Relaxed structures: R-3m SnSb2Te4(0001) on Fd-3m Si(100)

7 cells of SnSb2Te4(0001) on 8 of Si(100), with [10-10] along [011]; the film is strained by +2.3% and +1.3% in the plane and −2.3% along its normal. The learned potential PET-MAD placed the film on the substrate, for up to three pairs of terminations. DFT then relaxed up to 6 Å on each side of the interface, with the rest of the substrate held and the rest of the film rigid, and the same atoms of each slab alone.

The interface (16 H, 28 Sb, 136 Si, 14 Sn and 56 Te atoms), relaxed in r2SCAN+rVV10:
250
Lattice="-7.6806 0 0 -3.8403 -15.3612 0 0 0 64" pbc="T T F"
H -9.598 -13.702 6.97
H -5.758 -13.702 6.97
H -9.598 -9.861 6.97
H -5.758 -9.861 6.97
H -5.758 -6.021 6.97
H -1.918 -6.021 6.97
H -5.758 -2.181 6.97
H -1.918 -2.181 6.97
H -9.606 -11.671 8.12
H -5.766 -11.671 8.12
H -9.606 -7.83 8.12
H -5.766 -7.83 8.12
H -5.766 -3.99 8.12
H -1.926 -3.99 8.12
H -5.766 -0.15 8.12
H -1.926 -0.15 8.12
Si -9.601 -13.138 8.344
Si -5.761 -13.138 8.344
Si -9.601 -9.298 8.344
Si -5.761 -9.298 8.344
Si -5.761 -5.457 8.344
Si -1.92 -5.457 8.344
Si -5.761 -1.617 8.344
Si -1.92 -1.617 8.344
Si -7.682 -13.466 9.635
Si -3.842 -13.466 9.635
Si -7.682 -9.625 9.635
Si -3.842 -9.625 9.635
Si -7.682 -5.785 9.635
Si -3.842 -5.785 9.635
Si -7.682 -1.945 9.635
Si -3.842 -1.945 9.635
Si -7.68 -11.543 10.991
Si -3.84 -11.543 10.991
Si -7.68 -7.703 10.991
Si -3.84 -7.703 10.991
Si -7.68 -3.863 10.991
Si -3.84 -3.863 10.991
Si -7.68 -0.022 10.991
Si -3.84 -0.022 10.991
Si -9.601 -15.359 12.347
Si -5.761 -15.359 12.347
Si -9.601 -11.519 12.347
Si -5.761 -11.519 12.347
Si -5.761 -7.679 12.347
Si -1.921 -7.679 12.347
Si -5.761 -3.838 12.347
Si -1.921 -3.838 12.347
Si -9.601 -13.441 13.702
Si -5.76 -13.441 13.702
Si -9.601 -9.601 13.702
Si -5.76 -9.601 13.702
Si -5.76 -5.76 13.702
Si -1.92 -5.76 13.702
Si -5.76 -1.92 13.702
Si -1.92 -1.92 13.702
Si -7.681 -13.441 15.06
Si -3.84 -13.441 15.06
Si -7.681 -9.601 15.06
Si -3.84 -9.601 15.06
Si -7.681 -5.76 15.06
Si -3.84 -5.76 15.06
Si -7.681 -1.92 15.06
Si -3.84 -1.92 15.06
Si -7.681 -11.521 16.418
Si -3.84 -11.521 16.418
Si -7.681 -7.681 16.418
Si -3.84 -7.681 16.418
Si -7.681 -3.84 16.418
Si -3.84 -3.84 16.418
Si -3.84 0 16.418
Si 0 0 16.418
Si -9.601 -11.521 17.775
Si -5.76 -11.521 17.775
Si -5.76 -7.681 17.775
Si -1.92 -7.681 17.775
Si -5.76 -3.84 17.775
Si -1.92 -3.84 17.775
Si -5.76 0 17.775
Si -1.92 0 17.775
Si -9.601 -13.441 19.133
Si -5.76 -13.441 19.133
Si -9.601 -9.601 19.133
Si -5.76 -9.601 19.133
Si -5.76 -5.76 19.133
Si -1.92 -5.76 19.133
Si -5.76 -1.92 19.133
Si -1.92 -1.92 19.133
Si -7.681 -13.441 20.491
Si -3.84 -13.441 20.491
Si -7.681 -9.601 20.491
Si -3.84 -9.601 20.491
Si -7.681 -5.76 20.491
Si -3.84 -5.76 20.491
Si -7.681 -1.92 20.491
Si -3.84 -1.92 20.491
Si -7.681 -11.521 21.849
Si -3.84 -11.521 21.849
Si -7.681 -7.681 21.849
Si -3.84 -7.681 21.849
Si -7.681 -3.84 21.849
Si -3.84 -3.84 21.849
Si -3.84 0 21.849
Si 0 0 21.849
Si -9.601 -11.521 23.206
Si -5.76 -11.521 23.206
Si -5.76 -7.681 23.206
Si -1.92 -7.681 23.206
Si -5.76 -3.84 23.206
Si -1.92 -3.84 23.206
Si -5.76 0 23.206
Si -1.92 0 23.206
Si -9.601 -13.441 24.564
Si -5.76 -13.441 24.564
Si -9.601 -9.601 24.564
Si -5.76 -9.601 24.564
Si -5.76 -5.76 24.564
Si -1.92 -5.76 24.564
Si -5.76 -1.92 24.564
Si -1.92 -1.92 24.564
Si -7.694 -13.383 25.895
Si -3.838 -9.69 25.918
Si -7.688 -9.525 25.909
Si -3.845 -5.801 25.905
Si -3.846 -1.919 25.884
Si -3.835 -13.492 25.954
Si -7.672 -5.691 25.954
Si -7.669 -1.92 26
Si -7.71 -15.33 27.184
Si -7.748 -11.43 27.235
Si -3.836 -7.767 27.22
Si -3.861 -3.855 27.212
Si -3.856 -11.6 27.333
Si -7.661 -7.606 27.288
Si -7.631 -3.824 27.433
Si -7.651 -0.005 27.407
Si -5.852 -15.338 28.602
Si -5.851 -11.533 28.596
Si -5.721 -7.659 28.621
Si -1.93 -7.66 28.592
Si -1.996 -3.841 28.628
Si -9.606 -11.569 28.708
Si -5.653 0.001 28.724
Si -5.631 -3.838 28.786
Si -6.491 -13.435 29.831
Si -2.571 -5.782 29.842
Si -2.591 -1.889 29.81
Si -9.616 -9.572 29.947
Si -5.698 -9.595 29.934
Si -5.007 -5.829 29.933
Si -8.917 -13.453 29.995
Si -4.994 -1.885 30.005
Te -7.67 -9.832 31.576
Te -3.78 -9.083 31.684
Te -0.899 -1.998 31.689
Te -5.029 -12.718 31.756
Te -8.606 -5.774 31.931
Sb -5.61 -6.199 32.419
Sb -9.481 -13.349 32.551
Sb -5.488 -1.831 32.579
Te -3.745 -4.061 32.721
Te -7.515 -15.189 33.329
Sb -4.186 -14.953 33.298
Sb -9.013 -7.943 33.779
Sb -5.019 -10.54 34.727
Sb -1.137 -3.901 34.717
Te -10.117 -10.521 35.944
Te -6.247 -12.725 36.044
Te -2.444 -6.189 35.959
Te -6.225 -8.335 36.063
Te -6.289 -3.976 36.064
Te -2.405 -1.796 36.145
Te -10.13 -14.942 36.257
Sn -7.555 -14.937 37.895
Sn -3.715 -12.742 37.895
Sn -7.555 -10.548 37.895
Sn -3.715 -8.353 37.895
Sn -7.555 -6.159 37.895
Sn -3.715 -3.964 37.895
Sn -7.555 -1.77 37.895
Te -4.996 -14.938 39.73
Te -8.836 -12.743 39.73
Te -4.996 -10.549 39.73
Te -8.836 -8.354 39.73
Te -4.996 -6.16 39.73
Te -1.156 -3.966 39.73
Te -4.996 -1.771 39.73
Sb -10.121 -14.938 41.672
Sb -6.28 -12.743 41.672
Sb -10.121 -10.549 41.672
Sb -6.28 -8.355 41.672
Sb -2.44 -6.16 41.672
Sb -6.28 -3.966 41.672
Sb -2.44 -1.771 41.672
Te -7.564 -14.938 43.288
Te -3.723 -12.744 43.288
Te -7.564 -10.549 43.288
Te -3.723 -8.355 43.288
Te -7.564 -6.16 43.288
Te -3.723 -3.966 43.288
Te -7.564 -1.772 43.288
Te -4.981 -14.939 46.272
Te -8.821 -12.745 46.272
Te -4.981 -10.55 46.272
Te -8.821 -8.356 46.272
Te -4.981 -6.161 46.272
Te -1.141 -3.967 46.272
Te -4.981 -1.772 46.272
Sb -10.108 -14.935 47.89
Sb -6.267 -12.741 47.89
Sb -10.108 -10.546 47.89
Sb -6.267 -8.352 47.89
Sb -2.427 -6.157 47.89
Sb -6.267 -3.963 47.89
Sb -2.427 -1.768 47.89
Te -7.552 -14.938 49.831
Te -3.712 -12.743 49.831
Te -7.552 -10.549 49.831
Te -3.712 -8.355 49.831
Te -7.552 -6.16 49.831
Te -3.712 -3.966 49.831
Te -7.552 -1.771 49.831
Sn -4.995 -14.937 51.669
Sn -8.835 -12.742 51.669
Sn -4.995 -10.548 51.669
Sn -8.835 -8.353 51.669
Sn -4.995 -6.159 51.669
Sn -1.155 -3.964 51.669
Sn -4.995 -1.77 51.669
Te -10.129 -14.936 53.501
Te -6.289 -12.741 53.501
Te -10.129 -10.547 53.501
Te -6.289 -8.352 53.501
Te -2.448 -6.158 53.501
Te -6.289 -3.963 53.501
Te -2.448 -1.769 53.501
Sb -7.575 -14.932 55.454
Sb -3.735 -12.738 55.454
Sb -7.575 -10.543 55.454
Sb -3.735 -8.349 55.454
Sb -7.575 -6.154 55.454
Sb -3.735 -3.96 55.454
Sb -7.575 -1.765 55.454
Te -5.023 -14.936 57.079
Te -8.863 -12.741 57.079
Te -5.023 -10.547 57.079
Te -8.863 -8.352 57.079
Te -5.023 -6.158 57.079
Te -1.183 -3.963 57.079
Te -5.023 -1.769 57.079

The strained slab of R-3m SnSb2Te4(0001) alone (28 Sb, 14 Sn and 56 Te atoms), relaxed in r2SCAN+rVV10:
98
Lattice="-7.6806 0 0 -3.8403 -15.3612 0 0 0 38.4" pbc="T T F"
Te -7.667 -14.864 6.894
Te -3.827 -12.669 6.894
Te -7.667 -10.475 6.894
Te -3.827 -8.28 6.894
Te -7.667 -6.086 6.894
Te -3.827 -3.892 6.894
Te -7.667 -1.697 6.894
Sb -5.109 -14.862 8.511
Sb -8.949 -12.668 8.511
Sb -5.109 -10.473 8.511
Sb -8.949 -8.279 8.511
Sb -5.109 -6.084 8.511
Sb -1.268 -3.89 8.511
Sb -5.109 -1.695 8.511
Te -10.237 -14.864 10.455
Te -6.396 -12.669 10.455
Te -10.237 -10.475 10.455
Te -6.396 -8.28 10.455
Te -2.556 -6.086 10.455
Te -6.396 -3.891 10.455
Te -2.556 -1.697 10.455
Sn -7.689 -14.863 12.312
Sn -3.849 -12.669 12.312
Sn -7.689 -10.474 12.312
Sn -3.849 -8.28 12.312
Sn -7.689 -6.085 12.312
Sn -3.849 -3.891 12.312
Sn -7.689 -1.696 12.312
Te -5.13 -14.864 14.147
Te -8.97 -12.67 14.147
Te -5.13 -10.475 14.147
Te -8.97 -8.281 14.147
Te -5.13 -6.087 14.147
Te -1.289 -3.892 14.147
Te -5.13 -1.698 14.147
Sb -10.254 -14.864 16.088
Sb -6.414 -12.67 16.088
Sb -10.254 -10.476 16.088
Sb -6.414 -8.281 16.088
Sb -2.574 -6.087 16.088
Sb -6.414 -3.892 16.088
Sb -2.574 -1.698 16.088
Te -7.697 -14.865 17.705
Te -3.857 -12.67 17.705
Te -7.697 -10.476 17.705
Te -3.857 -8.281 17.705
Te -7.697 -6.087 17.705
Te -3.857 -3.893 17.705
Te -7.697 -1.698 17.705
Te -5.115 -14.866 20.689
Te -8.955 -12.671 20.689
Te -5.115 -10.477 20.689
Te -8.955 -8.282 20.689
Te -5.115 -6.088 20.689
Te -1.274 -3.893 20.689
Te -5.115 -1.699 20.689
Sb -10.241 -14.861 22.307
Sb -6.401 -12.667 22.307
Sb -10.241 -10.473 22.307
Sb -6.401 -8.278 22.307
Sb -2.561 -6.084 22.307
Sb -6.401 -3.889 22.307
Sb -2.561 -1.695 22.307
Te -7.686 -14.864 24.248
Te -3.845 -12.67 24.248
Te -7.686 -10.476 24.248
Te -3.845 -8.281 24.248
Te -7.686 -6.087 24.248
Te -3.845 -3.892 24.248
Te -7.686 -1.698 24.248
Sn -5.129 -14.863 26.086
Sn -8.969 -12.669 26.086
Sn -5.129 -10.474 26.086
Sn -8.969 -8.28 26.086
Sn -5.129 -6.085 26.086
Sn -1.289 -3.891 26.086
Sn -5.129 -1.696 26.086
Te -10.263 -14.862 27.917
Te -6.422 -12.668 27.917
Te -10.263 -10.473 27.917
Te -6.422 -8.279 27.917
Te -2.582 -6.084 27.917
Te -6.422 -3.89 27.917
Te -2.582 -1.696 27.917
Sb -7.709 -14.859 29.871
Sb -3.869 -12.664 29.871
Sb -7.709 -10.47 29.871
Sb -3.869 -8.275 29.871
Sb -7.709 -6.081 29.871
Sb -3.869 -3.886 29.871
Sb -7.709 -1.692 29.871
Te -5.157 -14.862 31.496
Te -8.997 -12.668 31.496
Te -5.157 -10.473 31.496
Te -8.997 -8.279 31.496
Te -5.157 -6.085 31.496
Te -1.316 -3.89 31.496
Te -5.157 -1.696 31.496
